Relaxed structures from a DFT study of C2H6 adsorbed on Si-terminated HfSi(210) (axes b < c < a)

They can include metastable forms and reference structures, such as a clean host or a free molecule. Learned potentials proposed many of the starting structures, and made any amorphous part.

A slab (C2H6Hf24Si24), relaxed in rev-vdW-DF2 with the first 20 atoms held:
56
Lattice="11.48 0 0 -4.7718 9.3161 0 0 0 22.5" pbc="T T F"
Si 0.788 1.233 6
Si 4.815 4.577 6
Si -1.598 5.891 6
Si 2.429 9.235 6
Hf 9.566 1.217 6.156
Hf 3.223 2.393 6.156
Hf 7.18 5.875 6.156
Hf 0.837 7.051 6.156
Hf 6.514 2.595 6.669
Hf 0.172 3.771 6.669
Hf 4.129 7.253 6.669
Hf -2.214 8.428 6.669
Si 4.923 0.411 6.825
Si 8.95 3.754 6.825
Si 2.537 5.069 6.825
Si 6.564 8.412 6.825
Si 2.329 3.303 8.543
Si 7.395 4.618 8.543
Si -0.057 7.961 8.543
Si 5.009 9.276 8.543
Hf 0.738 1.109 8.76
Hf 4.686 4.614 8.76
Hf -1.648 5.768 8.762
Hf 2.3 9.274 8.75
Hf 4.032 1.339 9.24
Hf 9.174 2.484 9.248
Hf 1.642 5.999 9.241
Si 0.077 3.76 9.35
Hf 6.791 7.144 9.253
Si -2.309 8.417 9.349
Si 6.45 2.528 9.378
Si 4.065 7.189 9.356
Hf 2.237 3.338 11.18
Hf 7.364 4.535 11.188
Hf -0.154 7.994 11.178
Hf 4.981 9.191 11.186
Si 2.556 7.984 11.33
Si -0.148 2.079 11.35
Si 4.947 3.323 11.359
Si -2.538 6.734 11.361
Hf 1.585 0.086 11.624
Hf -0.794 4.75 11.626
Hf 4.353 5.904 11.624
Hf 6.742 1.242 11.699
Si 3.967 1.194 12.043
Si 9.05 2.56 12.043
Si 1.606 5.855 12.061
Si 6.647 7.206 12.069
H 6.787 0.189 13.833
H 6.633 2.025 13.986
C 6.71 1.056 14.532
H 8.845 1.212 14.917
H 5.75 0.926 15.05
C 7.908 1.075 15.474
H 7.977 0.131 16.034
H 7.821 1.895 16.201

A slab (C2H6Hf24Si24), relaxed in rev-vdW-DF2 with the first 20 atoms held:
56
Lattice="11.48 0 0 -4.7718 9.3161 0 0 0 22.5" pbc="T T F"
Si 0.788 1.233 6
Si 4.815 4.577 6
Si -1.598 5.891 6
Si 2.429 9.235 6
Hf 9.566 1.217 6.156
Hf 3.223 2.393 6.156
Hf 7.18 5.875 6.156
Hf 0.837 7.051 6.156
Hf 6.514 2.595 6.669
Hf 0.172 3.771 6.669
Hf 4.129 7.253 6.669
Hf -2.214 8.428 6.669
Si 4.923 0.411 6.825
Si 8.95 3.754 6.825
Si 2.537 5.069 6.825
Si 6.564 8.412 6.825
Si 2.329 3.303 8.543
Si 7.395 4.618 8.543
Si -0.057 7.961 8.543
Si 5.009 9.276 8.543
Hf 0.738 1.108 8.769
Hf 4.686 4.613 8.754
Hf -1.646 5.765 8.76
Hf 2.3 9.271 8.752
Hf 4.029 1.337 9.244
Hf 9.18 2.487 9.249
Hf 1.64 5.996 9.238
Hf 6.794 7.142 9.251
Si 6.451 2.527 9.353
Si 0.077 3.758 9.373
Si 4.066 7.185 9.353
Si -2.305 8.415 9.353
Hf 2.241 3.33 11.183
Hf 7.367 4.524 11.183
Hf -0.144 7.99 11.18
Hf 4.986 9.184 11.187
Si -2.534 6.728 11.332
Si 2.568 7.98 11.348
Si -0.148 2.074 11.363
Si 4.948 3.32 11.358
Hf 1.592 0.085 11.63
Hf 6.736 1.239 11.619
Hf 4.361 5.901 11.619
Hf -0.794 4.748 11.703
Si 9.027 2.524 12.045
Si 1.628 5.852 12.038
Si 3.992 1.186 12.065
Si 6.657 7.199 12.067
H -1.616 5.413 13.822
H -0.219 4.213 13.995
C -0.96 4.85 14.53
H 0.419 6.49 14.901
H -1.632 4.156 15.054
C -0.248 5.822 15.463
H -0.974 6.442 16.008
H 0.359 5.28 16.203

A slab (C2H6Hf24Si24), relaxed in rev-vdW-DF2 with the first 20 atoms held:
56
Lattice="11.48 0 0 -4.7718 9.3161 0 0 0 22.5" pbc="T T F"
Si 0.788 1.233 6
Si 4.815 4.577 6
Si -1.598 5.891 6
Si 2.429 9.235 6
Hf 9.566 1.217 6.156
Hf 3.223 2.393 6.156
Hf 7.18 5.875 6.156
Hf 0.837 7.051 6.156
Hf 6.514 2.595 6.669
Hf 0.172 3.771 6.669
Hf 4.129 7.253 6.669
Hf -2.214 8.428 6.669
Si 4.923 0.411 6.825
Si 8.95 3.754 6.825
Si 2.537 5.069 6.825
Si 6.564 8.412 6.825
Si 2.329 3.303 8.543
Si 7.395 4.618 8.543
Si -0.057 7.961 8.543
Si 5.009 9.276 8.543
Hf 0.738 1.109 8.76
Hf 4.686 4.613 8.76
Hf -1.648 5.768 8.762
Hf 2.3 9.274 8.75
Hf 4.032 1.339 9.241
Hf 9.174 2.484 9.248
Hf 1.642 5.999 9.241
Si 0.077 3.759 9.35
Hf 6.791 7.144 9.253
Si -2.309 8.416 9.349
Si 6.45 2.527 9.378
Si 4.066 7.188 9.356
Hf 2.237 3.338 11.18
Hf 7.365 4.534 11.189
Hf -0.154 7.993 11.177
Hf 4.982 9.191 11.186
Si 2.557 7.982 11.326
Si -0.147 2.079 11.35
Si 4.948 3.322 11.362
Si -2.538 6.734 11.361
Hf 1.585 0.086 11.624
Hf -0.793 4.75 11.626
Hf 4.354 5.903 11.624
Hf 6.742 1.239 11.699
Si 3.969 1.193 12.045
Si 9.051 2.56 12.042
Si 1.607 5.855 12.061
Si 6.647 7.205 12.069
H 6.732 0.142 13.804
H 6.722 1.979 14.014
C 6.744 0.992 14.53
H 8.895 0.979 14.847
H 5.793 0.915 15.075
C 7.968 0.889 15.431
H 3.214 9.238 15.953
H 7.966 1.685 16.189

A slab (C2H6Hf24Si24), relaxed in rev-vdW-DF2 with the first 20 atoms held:
56
Lattice="11.48 0 0 -4.7718 9.3161 0 0 0 22.5" pbc="T T F"
Si 0.788 1.233 6
Si 4.815 4.577 6
Si -1.598 5.891 6
Si 2.429 9.235 6
Hf 9.566 1.217 6.156
Hf 3.223 2.393 6.156
Hf 7.18 5.875 6.156
Hf 0.837 7.051 6.156
Hf 6.514 2.595 6.669
Hf 0.172 3.771 6.669
Hf 4.129 7.253 6.669
Hf -2.214 8.428 6.669
Si 4.923 0.411 6.825
Si 8.95 3.754 6.825
Si 2.537 5.069 6.825
Si 6.564 8.412 6.825
Si 2.329 3.303 8.543
Si 7.395 4.618 8.543
Si -0.057 7.961 8.543
Si 5.009 9.276 8.543
Hf 0.738 1.109 8.76
Hf 4.686 4.614 8.76
Hf -1.648 5.768 8.762
Hf 2.3 9.275 8.751
Hf 4.032 1.339 9.239
Hf 9.174 2.484 9.249
Hf 1.642 5.999 9.242
Si 0.077 3.759 9.35
Hf 6.791 7.144 9.253
Si -2.309 8.416 9.349
Si 6.45 2.527 9.377
Si 4.065 7.189 9.356
Hf 2.236 3.338 11.18
Hf 7.365 4.534 11.189
Hf -0.153 7.993 11.178
Hf 4.982 9.191 11.186
Si 2.556 7.984 11.331
Si -0.148 2.08 11.351
Si 4.947 3.323 11.358
Si -2.538 6.734 11.361
Hf 1.583 0.086 11.623
Hf -0.794 4.75 11.626
Hf 4.353 5.904 11.623
Hf 6.742 1.242 11.698
Si 3.967 1.193 12.038
Si 9.05 2.56 12.048
Si 1.606 5.855 12.062
Si 6.647 7.205 12.069
H 6.997 0.232 13.847
H 6.429 1.981 14.007
C 6.74 1.061 14.551
H 4.719 0.362 14.948
H 7.677 1.314 15.065
C 5.638 0.607 15.5
H 1.177 9.029 16.059
H 5.398 1.396 16.226

A slab (C2H6Hf24Si24), relaxed in rev-vdW-DF2 with the first 20 atoms held:
56
Lattice="11.48 0 0 -4.7718 9.3161 0 0 0 22.5" pbc="T T F"
Si 0.788 1.233 6
Si 4.815 4.577 6
Si -1.598 5.891 6
Si 2.429 9.235 6
Hf 9.566 1.217 6.156
Hf 3.223 2.393 6.156
Hf 7.18 5.875 6.156
Hf 0.837 7.051 6.156
Hf 6.514 2.595 6.669
Hf 0.172 3.771 6.669
Hf 4.129 7.253 6.669
Hf -2.214 8.428 6.669
Si 4.923 0.411 6.825
Si 8.95 3.754 6.825
Si 2.537 5.069 6.825
Si 6.564 8.412 6.825
Si 2.329 3.303 8.543
Si 7.395 4.618 8.543
Si -0.057 7.961 8.543
Si 5.009 9.276 8.543
Hf 0.738 1.109 8.76
Hf 4.686 4.614 8.76
Hf -1.648 5.768 8.762
Hf 2.3 9.274 8.75
Hf 4.032 1.339 9.241
Hf 9.174 2.484 9.248
Hf 1.642 5.999 9.241
Si 0.077 3.76 9.35
Hf 6.791 7.144 9.253
Si -2.309 8.416 9.349
Si 6.45 2.528 9.378
Si 4.065 7.189 9.356
Hf 2.237 3.338 11.18
Hf 7.365 4.534 11.189
Hf -0.154 7.993 11.178
Hf 4.981 9.191 11.186
Si 2.557 7.984 11.329
Si -0.148 2.079 11.35
Si 4.947 3.322 11.36
Si -2.538 6.734 11.361
Hf 1.585 0.086 11.624
Hf -0.794 4.75 11.626
Hf 4.353 5.904 11.624
Hf 6.742 1.241 11.699
Si 3.968 1.193 12.044
Si 9.051 2.56 12.043
Si 1.606 5.855 12.061
Si 6.647 7.205 12.069
H 6.77 0.171 13.823
H 6.661 2.008 13.996
C 6.721 1.032 14.532
H 8.862 1.135 14.897
H 5.763 0.918 15.058
C 7.927 1.012 15.462
H 7.981 0.06 16.009
H 7.867 1.825 16.2
